Relaxed structures: Ia-3 Lu2O3(110) on F-43m CdSe(110)

2 cells of Lu2O3(110) on 6 of CdSe(110), with [001] along [1-1-1]; the film is strained by +3.4% and +3.4% in the plane and −2.6% along its normal. The learned potential PET-MAD placed the film on the substrate, for up to three pairs of terminations. DFT then relaxed up to 6 Å on each side of the interface, with the rest of the substrate held and the rest of the film rigid, and the same atoms of each slab alone.

The interface (66 Cd, 80 Lu, 120 O and 66 Se atoms), relaxed in r2SCAN+rVV10:
332
Lattice="8.6421 6.1109 0 -8.6421 12.2218 0 0 0 53.76" pbc="T T F"
Se 2.166 1.693 6.715
Se -2.155 7.804 6.715
Se 2.166 7.804 6.715
Se 6.487 7.804 6.715
Se -2.155 13.915 6.715
Se 2.166 13.915 6.715
Cd 0.005 0.479 7.447
Cd -4.316 6.59 7.447
Cd 0.005 6.59 7.447
Cd 4.326 6.59 7.447
Cd -4.316 12.701 7.447
Cd 0.005 12.701 7.447
Cd -2.156 3.071 8.94
Cd 2.165 3.071 8.94
Cd -6.477 9.182 8.94
Cd -2.156 9.182 8.94
Cd 2.165 9.182 8.94
Cd -2.156 15.293 8.94
Se 0.004 4.598 9.109
Se 4.325 4.598 9.109
Se -4.318 10.708 9.109
Se 0.003 10.708 9.109
Se 4.325 10.708 9.109
Se 0.004 16.819 9.109
Se 2.165 1.574 11.177
Se -2.156 7.685 11.177
Se 2.165 7.685 11.177
Se 6.486 7.685 11.177
Se -2.156 13.796 11.177
Se 2.165 13.796 11.177
Cd 0.005 0.041 11.266
Cd -4.316 6.152 11.266
Cd 0.005 6.152 11.266
Cd 4.326 6.152 11.266
Cd -4.316 12.263 11.266
Cd 0.005 12.263 11.266
Cd -2.16 3.056 13.371
Cd 2.16 3.055 13.371
Se 0 4.583 13.371
Se 4.321 4.583 13.371
Cd -6.482 9.166 13.371
Cd -2.16 9.166 13.371
Cd 2.16 9.166 13.371
Se -4.321 10.694 13.371
Se 0 10.694 13.371
Se 4.321 10.694 13.371
Cd -2.16 15.277 13.371
Se 0 16.805 13.371
Cd 0 0 15.532
Se 2.161 1.528 15.532
Cd -4.321 6.111 15.532
Cd 0 6.111 15.532
Cd 4.321 6.111 15.532
Se -2.16 7.639 15.532
Se 2.16 7.639 15.532
Se 6.482 7.639 15.532
Cd -4.321 12.222 15.532
Cd 0 12.222 15.532
Se -2.16 13.749 15.532
Se 2.16 13.75 15.532
Cd -2.16 3.056 17.693
Cd 2.16 3.055 17.693
Se 0 4.583 17.693
Se 4.321 4.583 17.693
Cd -6.482 9.166 17.693
Cd -2.16 9.166 17.693
Cd 2.16 9.166 17.693
Se -4.321 10.694 17.693
Se 0 10.694 17.693
Se 4.321 10.694 17.693
Cd -2.16 15.277 17.693
Se 0 16.805 17.693
Cd 0 0 19.853
Se 2.16 1.528 19.853
Cd -4.321 6.111 19.853
Cd 0 6.111 19.853
Cd 4.321 6.111 19.853
Se -2.16 7.639 19.853
Se 2.16 7.639 19.853
Se 6.482 7.639 19.853
Cd -4.321 12.222 19.853
Cd 0 12.222 19.853
Se -2.16 13.749 19.853
Se 2.16 13.75 19.853
Cd -2.16 3.056 22.014
Cd 2.16 3.055 22.014
Se 0 4.583 22.014
Se 4.321 4.583 22.014
Cd -6.482 9.166 22.014
Cd -2.16 9.166 22.014
Cd 2.16 9.166 22.014
Se -4.321 10.694 22.014
Se 0 10.694 22.014
Se 4.321 10.694 22.014
Cd -2.16 15.277 22.014
Se 0 16.805 22.014
Cd -0.059 0.25 23.931
Se -2.137 13.613 24.033
Se 2.158 13.623 24.054
Cd -4.274 6.072 24.212
Cd 4.307 6.106 24.151
Se -2.118 7.615 24.197
Se 2.165 7.651 24.183
Se 6.393 7.78 24.234
Cd -4.364 12.224 24.187
Se 2.162 1.629 24.263
Cd 0.039 6.064 24.263
Cd 0.004 12.061 24.312
Se -0.07 16.645 25.741
Cd -6.344 9.365 25.886
Cd -2.209 15.118 26.163
Cd -2.141 3.396 26.32
Se 4.3 4.488 26.273
Se -4.141 10.691 26.33
Cd 2.175 9.116 26.395
Cd -2.085 8.954 26.491
Se 4.22 10.819 26.487
Cd 2.048 3.074 26.57
Se 0.047 4.797 26.648
Se 0.017 10.65 26.566
Cd 0.064 0.188 27.386
Cd 4.492 6.581 27.791
Se 6.715 7.716 28.234
Se 1.954 14.376 28.207
Cd -4.161 12.33 28.426
Cd 3.916 12.705 28.365
Se -2.042 13.911 28.401
Se 2.222 7.521 28.518
Se -6.536 13.463 28.53
Cd 0.266 12.46 28.602
Se -2.339 7.687 28.778
Cd -0.383 5.937 29.165
O 0.577 11.321 30.489
Lu 0.605 9.049 30.64
O -3.725 12.327 30.604
O 3.441 12.713 30.631
O 4.975 9.576 30.724
O 3.537 3.686 30.815
Lu -8.058 12.277 30.812
Lu -1.647 2.574 30.941
O -1.252 4.755 30.866
Lu 2.656 5.591 30.944
Lu -6.056 8.711 30.92
O 0.756 6.87 30.972
Lu -1.677 11.667 31.021
O 0.46 2.245 31.107
Lu -3.365 5.519 31.108
O 7.215 6.415 31.097
Lu -3.309 14.658 31.099
O 0.951 16.215 31.095
O -1.276 9.5 31.241
O -1.319 13.668 31.35
O 3.917 6.645 32.176
O 1.865 9.452 32.236
O -4.689 9.638 32.183
Lu 2.053 11.734 32.164
Lu 2.102 2.613 32.31
O -6.701 12.539 32.376
O -2.286 6.851 32.516
Lu 4.05 8.881 32.492
Lu -0.295 15.06 32.515
O -2.289 16.041 32.465
Lu -0.317 5.822 32.551
Lu -4.614 11.868 32.555
O 1.741 13.908 32.594
O 1.737 4.814 32.66
Lu 6.032 6.003 32.774
Lu -2.587 9.023 32.815
O -4.376 14.057 32.826
O 6.138 8.295 32.881
O 4.119 11.126 32.852
O -2.516 11.318 32.916
Lu -5.842 9.079 34.134
O 0.988 11.38 34.084
O 1.018 2.222 34.174
O -1.368 4.725 34.16
Lu 2.809 6.07 34.152
O -1.355 13.934 34.223
O 0.663 6.895 34.268
Lu 1.072 9.097 34.311
Lu -7.554 12.126 34.35
Lu -3.178 15.177 34.339
O 0.691 16.046 34.297
Lu -3.212 6.022 34.353
O 7.542 6.338 34.389
O -1.104 9.396 34.425
Lu -1.17 2.535 34.548
O 4.818 5.158 34.496
O -3.824 8.195 34.513
O 3.186 8.207 34.466
O -5.434 11.199 34.496
Lu -1.186 11.745 34.565
O 4.038 11.279 35.775
O -4.604 14.335 35.775
O 2.079 4.978 35.858
Lu -0.137 5.59 35.869
O 2.079 14.144 35.858
Lu -0.137 14.756 35.869
O 5.872 8.079 35.993
O -2.77 11.135 35.993
Lu 1.892 2.764 36.088
Lu 6.211 5.82 36.09
Lu -2.431 8.875 36.09
Lu 1.892 11.93 36.088
O -2.088 6.61 36.186
O -2.088 15.777 36.186
Lu 3.921 9.105 36.308
O 1.705 9.719 36.319
Lu -4.721 12.161 36.308
O -6.937 12.775 36.319
O -0.255 3.417 36.401
O -0.255 12.584 36.401
Lu -3.664 6.028 37.634
Lu -3.664 15.195 37.634
O 0.573 6.519 37.686
O 7.601 6.491 37.676
O -1.041 9.547 37.676
O 0.573 15.686 37.686
O 4.891 5.307 37.796
O -3.751 8.363 37.796
Lu -1.651 2.551 37.852
Lu 2.703 5.633 37.853
O 3.125 7.799 37.908
Lu -5.939 8.688 37.853
O -5.517 10.855 37.908
Lu -1.651 11.717 37.852
O 2.827 3.321 38.019
O 5.143 9.966 38.027
O 2.827 12.487 38.019
O -3.499 13.021 38.027
Lu 0.96 8.665 38.069
Lu -7.682 11.72 38.069
O -0.37 3.575 39.302
O -0.37 12.742 39.302
Lu 6.389 5.619 39.393
O -2.415 6.375 39.382
Lu -2.253 8.674 39.393
O -2.415 15.542 39.382
O 2.039 9.952 39.519
O -6.603 13.007 39.519
Lu -0.269 5.82 39.615
Lu 4.055 8.873 39.615
Lu -4.587 11.928 39.615
Lu -0.269 14.986 39.615
O 6.068 7.795 39.711
O -2.574 10.851 39.711
Lu 1.718 2.963 39.837
O 1.876 5.264 39.848
Lu 1.718 12.129 39.837
O 1.876 14.431 39.848
O -0.167 8.065 39.929
O -0.167 17.231 39.929
Lu -1.495 2.973 41.16
O 5.276 5.261 41.211
O 2.96 7.785 41.202
O -3.366 8.317 41.211
O -5.682 10.841 41.202
Lu -1.495 12.139 41.16
O 4.979 9.951 41.321
O -3.663 13.007 41.321
O 3.213 3.277 41.435
Lu -3.242 6.006 41.378
Lu 1.118 9.086 41.379
Lu -7.524 12.142 41.379
O 3.213 12.444 41.435
Lu -3.242 15.172 41.378
O -1.107 5.117 41.546
O -1.107 14.284 41.546
O 0.504 2.094 41.553
Lu 3.126 5.61 41.595
Lu -5.516 8.665 41.595
O 0.504 11.26 41.553
O -0.265 8.21 42.828
O -0.265 17.376 42.828
O 6.415 8.042 42.917
Lu 4.199 8.637 42.941
O -2.228 11.097 42.917
Lu -4.444 11.693 42.941
O 1.55 5.019 43.077
Lu 6.208 5.817 43.132
Lu -2.434 8.873 43.132
O 1.55 14.186 43.077
Lu 1.899 2.773 43.153
O 2.249 9.678 43.231
Lu 1.899 11.939 43.153
O -6.393 12.734 43.231
Lu -0.406 6.072 43.344
Lu -0.406 15.239 43.344
O -2.63 6.658 43.41
O -2.631 15.825 43.41
O 4.054 6.451 43.489
O -4.588 9.506 43.489
Lu 0.711 9.123 44.743
O 4.937 9.605 44.747
Lu -7.931 12.178 44.743
O -3.705 12.661 44.747
O 0.587 2.221 44.832
O 3.289 3.429 44.809
O 0.587 11.387 44.832
O 3.289 12.596 44.809
Lu -1.583 2.583 44.969
O -1.204 4.801 45.05
O 7.144 6.399 45.048
O -1.498 9.455 45.048
Lu -1.583 11.749 44.969
O -1.203 13.968 45.05
Lu 2.661 5.581 45.078
O 0.813 6.896 45.132
Lu -5.981 8.636 45.078
O 0.813 16.063 45.132
Lu -3.323 5.697 45.358
Lu -3.323 14.863 45.358
Lu 2.17 2.518 46.428
O 4.011 6.624 46.382
O 1.987 9.46 46.394
O -4.631 9.68 46.382
Lu 2.17 11.684 46.428
O -6.655 12.516 46.394
Lu -0.244 5.838 46.563
Lu 4.111 8.947 46.584
Lu -4.531 12.002 46.584
Lu -0.244 15.005 46.563
O 1.44 4.556 46.731
Lu 5.982 6.112 46.734
O -2.096 7.027 46.7
Lu -2.66 9.168 46.734
O 1.44 13.722 46.731
O -2.096 16.193 46.7
O 6.232 8.236 46.908
O -2.41 11.291 46.908
O 4.134 11.062 46.995
O -4.508 14.117 46.995

The strained slab of Ia-3 Lu2O3(110) alone (80 Lu and 120 O atoms), relaxed in r2SCAN+rVV10:
200
Lattice="8.6421 6.1109 0 -8.6421 12.2218 0 0 0 30.24" pbc="T T F"
O 4.933 9.462 6.997
O -3.709 12.517 6.997
O 3.446 3.622 7.091
Lu 0.5 9.123 7.141
Lu -8.142 12.179 7.141
O 3.445 12.788 7.091
O 0.515 2.111 7.164
O 0.515 11.277 7.164
Lu -1.669 2.591 7.305
Lu 2.607 5.564 7.304
O 0.928 6.966 7.264
Lu -6.035 8.619 7.304
Lu -1.669 11.758 7.305
O 0.928 16.132 7.264
O -1.353 4.658 7.427
Lu -3.412 5.456 7.45
O 7.143 6.407 7.359
O -1.499 9.462 7.359
O -1.353 13.824 7.428
Lu -3.412 14.622 7.45
O 3.912 6.604 8.514
O -4.73 9.659 8.514
Lu 2.041 2.572 8.561
Lu 2.041 11.739 8.561
O 1.875 9.435 8.677
O -6.767 12.491 8.677
Lu -0.337 5.875 8.785
O -2.313 6.886 8.811
Lu 4.03 8.842 8.839
Lu -4.612 11.898 8.839
Lu -0.337 15.042 8.785
O -2.313 16.053 8.811
O 1.7 4.78 8.971
O 1.7 13.946 8.971
Lu 6.011 5.991 9.108
Lu -2.631 9.046 9.108
O 6.149 8.289 9.206
O 4.178 11.043 9.197
O -2.493 11.345 9.206
O -4.465 14.098 9.197
O 0.988 2.227 10.466
O -1.353 4.766 10.499
Lu 2.786 6.063 10.475
Lu -5.855 9.118 10.475
O 0.988 11.394 10.466
O -1.353 13.933 10.499
O 0.671 6.903 10.605
O 0.671 16.069 10.605
Lu -3.191 6.031 10.667
O 7.532 6.346 10.708
Lu 1.076 9.08 10.679
O -1.11 9.402 10.708
Lu -7.566 12.135 10.679
Lu -3.191 15.197 10.667
O 4.812 5.166 10.834
O -3.83 8.222 10.834
O 3.204 8.176 10.82
O -5.438 11.232 10.82
Lu -1.179 2.576 10.879
Lu -1.179 11.742 10.879
O 4.038 11.294 12.098
O -4.604 14.35 12.098
O 2.079 4.992 12.181
Lu -0.137 5.605 12.192
O 2.079 14.159 12.181
Lu -0.137 14.771 12.192
O 5.872 8.094 12.317
O -2.77 11.15 12.317
Lu 1.892 2.779 12.411
Lu 6.211 5.834 12.413
Lu -2.431 8.89 12.413
Lu 1.892 11.945 12.411
O -2.088 6.625 12.509
O -2.088 15.792 12.509
Lu 3.921 9.12 12.631
O 1.705 9.734 12.643
Lu -4.721 12.176 12.631
O -6.937 12.789 12.643
O -0.255 3.432 12.725
O -0.255 12.598 12.725
Lu -3.664 6.043 13.958
O 0.573 6.534 14.009
O 7.601 6.506 14
O -1.042 9.562 14
Lu -3.664 15.21 13.958
O 0.573 15.7 14.009
O 4.891 5.322 14.119
O -3.751 8.378 14.119
Lu -1.651 2.566 14.175
Lu 2.703 5.647 14.177
O 3.125 7.814 14.232
Lu -5.939 8.703 14.177
O -5.517 10.87 14.232
Lu -1.651 11.732 14.175
O 2.827 3.336 14.343
O 2.827 12.502 14.343
Lu 0.96 8.679 14.392
O 5.143 9.98 14.351
Lu -7.682 11.735 14.392
O -3.499 13.036 14.351
O -0.37 3.59 15.625
O -0.37 12.756 15.625
Lu 6.389 5.633 15.716
O -2.415 6.39 15.706
Lu -2.253 8.689 15.716
O -2.415 15.556 15.706
O 2.039 9.967 15.842
O -6.603 13.022 15.842
Lu -0.269 5.835 15.939
Lu 4.055 8.887 15.938
Lu -4.587 11.943 15.938
Lu -0.269 15.001 15.939
O 6.068 7.81 16.034
O -2.574 10.866 16.034
Lu 1.718 2.978 16.16
O 1.876 5.279 16.171
Lu 1.718 12.144 16.16
O 1.876 14.445 16.171
O -0.166 8.079 16.252
O -0.167 17.246 16.252
Lu -1.495 2.988 17.483
O 5.276 5.276 17.534
O 2.96 7.8 17.525
O -3.366 8.331 17.534
O -5.682 10.856 17.525
Lu -1.495 12.154 17.483
O 4.979 9.966 17.644
O -3.663 13.021 17.644
Lu -3.242 6.02 17.701
Lu 1.118 9.101 17.702
Lu -7.524 12.157 17.702
Lu -3.242 15.187 17.701
O 3.213 3.292 17.759
O 3.213 12.458 17.759
O 0.504 2.108 17.877
O -1.107 5.132 17.869
Lu 3.126 5.625 17.919
Lu -5.516 8.68 17.919
O 0.504 11.275 17.877
O -1.107 14.298 17.869
O 6.415 8.056 19.24
O -0.265 8.225 19.151
O -2.228 11.112 19.24
O -0.265 17.391 19.151
Lu 4.199 8.652 19.264
Lu -4.444 11.708 19.264
O 1.549 5.034 19.4
O 1.55 14.2 19.4
Lu 1.899 2.788 19.477
Lu 6.208 5.832 19.455
Lu -2.434 8.888 19.455
Lu 1.899 11.954 19.477
O 2.249 9.693 19.554
O -6.393 12.748 19.554
Lu -0.406 6.087 19.668
O -2.63 6.673 19.734
Lu -0.406 15.253 19.668
O -2.631 15.84 19.734
O 4.054 6.465 19.813
O -4.588 9.521 19.813
O 3.289 3.444 21.132
Lu 0.711 9.137 21.066
O 4.937 9.62 21.07
Lu -7.931 12.193 21.066
O 3.289 12.611 21.132
O -3.705 12.676 21.07
O 0.587 2.236 21.155
O 0.587 11.402 21.155
Lu -1.583 2.598 21.292
Lu -1.584 11.764 21.292
O -1.203 4.816 21.373
Lu 2.661 5.596 21.401
O 7.144 6.414 21.372
Lu -5.981 8.651 21.401
O -1.498 9.469 21.372
O -1.204 13.982 21.373
O 0.813 6.911 21.456
O 0.813 16.077 21.456
Lu -3.323 5.712 21.681
Lu -3.323 14.878 21.681
O 4.011 6.639 22.705
O 1.987 9.475 22.717
O -4.631 9.695 22.705
O -6.655 12.531 22.717
Lu 2.17 2.532 22.751
Lu 2.17 11.699 22.751
Lu -0.244 5.853 22.887
Lu 4.111 8.961 22.907
Lu -4.531 12.017 22.907
Lu -0.244 15.019 22.887
O -2.096 7.042 23.023
O -2.096 16.208 23.023
O 1.44 4.571 23.054
Lu 5.982 6.127 23.057
Lu -2.66 9.183 23.057
O 1.44 13.737 23.054
O 6.232 8.25 23.232
O -2.41 11.306 23.232
O 4.134 11.076 23.318
O -4.508 14.132 23.318

The interface (66 Cd, 80 Lu, 120 O and 66 Se atoms), relaxed in r2SCAN+rVV10:
332
Lattice="8.6421 6.1109 0 -8.6421 12.2218 0 0 0 53.76" pbc="T T F"
Se 2.166 1.693 6.797
Se -2.155 7.804 6.797
Se 2.166 7.804 6.797
Se 6.487 7.804 6.797
Se -2.155 13.915 6.797
Se 2.166 13.915 6.797
Cd 0.005 0.479 7.529
Cd -4.316 6.59 7.529
Cd 0.005 6.59 7.529
Cd 4.326 6.59 7.529
Cd -4.316 12.701 7.529
Cd 0.005 12.701 7.529
Cd -2.156 3.071 9.022
Cd 2.165 3.071 9.022
Cd -6.477 9.182 9.022
Cd -2.156 9.182 9.022
Cd 2.165 9.182 9.022
Cd -2.156 15.293 9.022
Se 0.004 4.598 9.191
Se 4.325 4.598 9.191
Se -4.318 10.708 9.191
Se 0.003 10.708 9.191
Se 4.325 10.708 9.191
Se 0.004 16.819 9.191
Cd 0.005 0.041 11.348
Se 2.165 1.574 11.259
Cd -4.316 6.152 11.348
Cd 0.005 6.152 11.348
Cd 4.326 6.152 11.348
Se -2.156 7.685 11.259
Se 2.165 7.685 11.259
Se 6.486 7.685 11.259
Cd -4.316 12.263 11.348
Cd 0.005 12.263 11.348
Se -2.156 13.796 11.259
Se 2.165 13.796 11.259
Cd -2.16 3.056 13.454
Cd 2.16 3.055 13.454
Se 0 4.583 13.454
Se 4.321 4.583 13.454
Cd -6.482 9.166 13.454
Cd -2.16 9.166 13.454
Cd 2.16 9.166 13.454
Se -4.321 10.694 13.454
Se 0 10.694 13.454
Se 4.321 10.694 13.454
Cd -2.16 15.277 13.454
Se 0 16.805 13.454
Cd 0 0 15.614
Se 2.161 1.528 15.614
Cd -4.321 6.111 15.614
Cd 0 6.111 15.614
Cd 4.321 6.111 15.614
Se -2.16 7.639 15.614
Se 2.16 7.639 15.614
Se 6.482 7.639 15.614
Cd -4.321 12.222 15.614
Cd 0 12.222 15.614
Se -2.16 13.749 15.614
Se 2.16 13.75 15.614
Cd -2.16 3.056 17.775
Cd 2.16 3.055 17.775
Se 0 4.583 17.775
Se 4.321 4.583 17.775
Cd -6.482 9.166 17.775
Cd -2.16 9.166 17.775
Cd 2.16 9.166 17.775
Se -4.321 10.694 17.775
Se 0 10.694 17.775
Se 4.321 10.694 17.775
Cd -2.16 15.277 17.775
Se 0 16.805 17.775
Cd 0 0 19.935
Se 2.16 1.528 19.935
Cd -4.321 6.111 19.935
Cd 0 6.111 19.935
Cd 4.321 6.111 19.935
Se -2.16 7.639 19.935
Se 2.16 7.639 19.935
Se 6.482 7.639 19.935
Cd -4.321 12.222 19.935
Cd 0 12.222 19.935
Se -2.16 13.749 19.935
Se 2.16 13.75 19.935
Cd -2.16 3.056 22.096
Cd 2.16 3.055 22.096
Se 0 4.583 22.096
Se 4.321 4.583 22.096
Cd -6.482 9.166 22.096
Cd -2.16 9.166 22.096
Cd 2.16 9.166 22.096
Se -4.321 10.694 22.096
Se 0 10.694 22.096
Se 4.321 10.694 22.096
Cd -2.16 15.277 22.096
Se 0 16.805 22.096
Se -2.205 7.549 24.12
Se 2.229 7.513 24.144
Cd 4.122 12.379 24.115
Cd -0.002 6.111 24.237
Cd 4.458 6.064 24.241
Se -6.466 13.67 24.182
Se -2.214 13.734 24.232
Se 6.549 7.681 24.286
Cd -4.325 12.117 24.348
Cd -0.042 12.234 24.301
Se 2.013 13.92 24.417
Cd 0.01 18.232 24.384
Se 4.173 10.689 26.132
Cd -2.09 3.385 26.244
Cd -2.274 9.105 26.228
Cd 2.042 9.117 26.178
Cd 2.317 3.043 26.251
Se 4.513 4.546 26.446
Se 0.235 4.623 26.406
Se -0.08 10.571 26.449
Cd -1.896 15.136 26.449
Se -4.379 10.637 26.525
Se -0.1 17.017 26.749
Cd 1.971 15.365 26.786
Cd 4.568 6.799 27.683
Cd 3.986 12.523 27.925
Se -2.149 7.158 28.007
Cd 0.354 6.445 28.314
Se -1.734 13.261 28.291
Se -6.485 13.686 28.334
Se 2.372 8 28.55
Se 6.329 8.434 28.607
Cd -4.152 12.408 28.576
Cd 8.235 6.664 28.917
Cd -0.899 10.556 28.996
Se 2.408 14.112 29.048
O 6.872 5.933 30.527
O 0.193 6.112 30.507
O -1.897 9.254 30.455
O -4.566 11.759 30.714
Lu -0.016 13.412 30.665
O 0.13 15.524 30.711
Lu -0.165 3.988 30.781
O 0.387 11.063 30.756
Lu -1.973 6.9 30.852
Lu 2.371 9.87 30.922
O 0.336 1.851 31.002
Lu -6.323 13.035 31.012
Lu -1.957 16.031 30.996
Lu 4.805 6.673 31.134
O 4.078 8.694 31.056
Lu -3.963 9.641 31.086
O 4.633 4.486 31.185
O -2.04 4.707 31.243
O -3.905 7.485 31.31
O -1.954 13.833 31.37
Lu -0.751 9.773 32.266
O 1.052 4.38 32.421
Lu 7.91 6.652 32.37
O 1.361 8.904 32.45
O 3.364 11.022 32.366
O 1.095 13.565 32.449
O -5.208 14.07 32.4
Lu 1.005 6.656 32.52
Lu 5.229 9.738 32.522
Lu -3.352 12.759 32.52
O -7.239 11.946 32.561
Lu 0.999 15.852 32.601
O 3.167 6.33 32.673
O -1.086 7.599 32.68
O -5.465 9.385 32.674
O -2.81 10.572 32.694
Lu 3.303 4.089 32.773
O 5.903 7.493 32.752
Lu 3.276 13.225 32.792
O -1.139 16.744 32.827
O -0.006 1.622 34.135
O -1.974 4.468 34.064
Lu 2.181 10.186 34.143
O -0.033 10.769 34.084
O -2.007 13.599 34.081
Lu -6.435 13.254 34.188
O 4.825 4.632 34.286
O -3.806 7.691 34.3
Lu 0.16 3.836 34.382
Lu 4.478 6.882 34.368
O 4.151 9.143 34.422
Lu -4.157 9.933 34.361
O -4.485 12.186 34.423
Lu 0.144 12.994 34.351
O 0.37 6.066 34.543
Lu -1.858 6.654 34.55
O 0.342 15.181 34.609
Lu -1.863 15.787 34.601
O 2.323 3.187 34.652
O 2.322 12.321 34.657
O 3.096 6.209 35.937
O 1.488 9.233 35.946
O -5.546 9.264 35.937
Lu 5.716 9.724 35.895
O -7.154 12.289 35.946
Lu -2.926 12.779 35.895
Lu -0.649 0.955 36.113
Lu 3.709 4.038 36.114
Lu -4.933 7.094 36.114
O 5.811 7.391 36.056
Lu -0.649 10.121 36.113
O -2.831 10.446 36.056
O -1.07 7.95 36.171
O -1.07 17.117 36.171
O -0.775 3.263 36.281
O -3.089 5.791 36.289
Lu 1.1 7.09 36.331
O -0.775 12.43 36.281
O -3.089 14.957 36.289
Lu 1.1 16.256 36.331
O 2.428 3.005 37.562
O 4.476 9.369 37.646
O 2.428 12.171 37.562
O -4.166 12.425 37.646
Lu 4.315 7.076 37.656
Lu -4.327 10.132 37.656
O 0.023 5.801 37.781
O 0.023 14.967 37.781
Lu -1.994 6.874 37.877
Lu 2.327 9.931 37.875
Lu -6.315 12.987 37.875
Lu -1.994 16.04 37.877
O 4.627 4.896 37.973
O -4.015 7.952 37.973
O 0.18 1.325 38.107
Lu 0.34 3.619 38.095
O 0.18 10.492 38.107
Lu 0.34 12.786 38.095
O 2.227 7.689 38.189
O -6.415 10.745 38.189
Lu 3.553 3.605 39.422
Lu 3.553 12.771 39.422
O 5.428 7.436 39.473
O -0.898 7.96 39.464
O -3.214 10.492 39.473
O -0.898 17.126 39.464
O -2.918 5.8 39.583
Lu 0.945 6.661 39.639
Lu 5.302 9.74 39.641
Lu -3.34 12.795 39.641
O -2.918 14.966 39.583
Lu 0.945 15.828 39.639
O -1.157 3.304 39.696
O -1.157 12.471 39.696
O 1.558 4.485 39.815
O 3.164 10.627 39.807
O -5.478 13.683 39.807
O 1.558 13.651 39.815
Lu 7.58 7.086 39.856
Lu -1.062 10.141 39.856
O 2.338 7.528 41.09
O -6.304 10.583 41.09
O 4.296 4.667 41.17
Lu -2.124 7.109 41.18
O -4.346 7.722 41.17
Lu -2.124 16.275 41.18
O 0.511 1.563 41.306
O 0.511 10.729 41.306
Lu 0.165 3.823 41.402
Lu 4.488 6.875 41.403
Lu -4.154 9.93 41.403
Lu 0.165 12.989 41.402
O -0.179 6.08 41.498
O -0.18 15.246 41.498
O 4.679 9.082 41.635
Lu 2.457 9.701 41.624
O -3.963 12.138 41.635
Lu -6.185 12.756 41.624
O 6.638 6.223 41.716
O -2.004 9.279 41.716
O -1.252 3.143 42.992
O -2.837 6.155 43.005
Lu 1.414 6.676 42.966
O -1.253 12.31 42.992
O -2.837 15.321 43.005
Lu 1.414 15.843 42.966
O 1.487 4.327 43.127
O 1.487 13.493 43.127
Lu -0.602 0.958 43.179
Lu 3.67 4.011 43.158
Lu -4.972 7.066 43.158
Lu -0.602 10.125 43.179
O 3.254 11.002 43.226
O -5.388 14.057 43.226
O 1.235 8.857 43.341
O -7.407 11.913 43.341
O 3.589 6.335 43.379
O -5.053 9.391 43.379
Lu 5.381 10.151 43.368
Lu -3.261 13.207 43.368
O 6.764 5.98 44.649
O -1.878 9.035 44.649
O 0.107 6.28 44.652
O 0.107 15.446 44.652
Lu -0.034 3.973 44.751
Lu -0.034 13.139 44.751
O 4.288 8.868 44.888
O -4.354 11.924 44.888
O 0.273 1.821 45.045
Lu -2.025 6.826 45.031
O 0.273 10.987 45.045
Lu -2.025 15.992 45.031
Lu 2.254 9.978 45.097
Lu -6.388 13.034 45.097
O 4.451 4.345 45.18
O -4.191 7.401 45.18
O -2.132 4.581 45.342
Lu 4.625 6.67 45.319
Lu -4.017 9.726 45.319
O -2.132 13.748 45.342
Lu 7.808 6.492 46.438
Lu -0.834 9.547 46.438
O 1.079 4.363 46.524
O 1.233 8.759 46.462
O -7.409 11.814 46.462
O 1.079 13.53 46.524
Lu 0.921 6.673 46.585
Lu 5.205 9.662 46.576
Lu -3.437 12.718 46.576
Lu 0.921 15.839 46.585
Lu 3.092 4.039 46.749
O 3.107 6.205 46.734
O -5.535 9.26 46.734
O 3.526 11.047 46.654
Lu 3.092 13.206 46.749
O -5.116 14.103 46.654
O 6.036 7.719 46.817
O -2.606 10.774 46.817
O -1.147 7.44 46.893
O -1.147 16.606 46.893
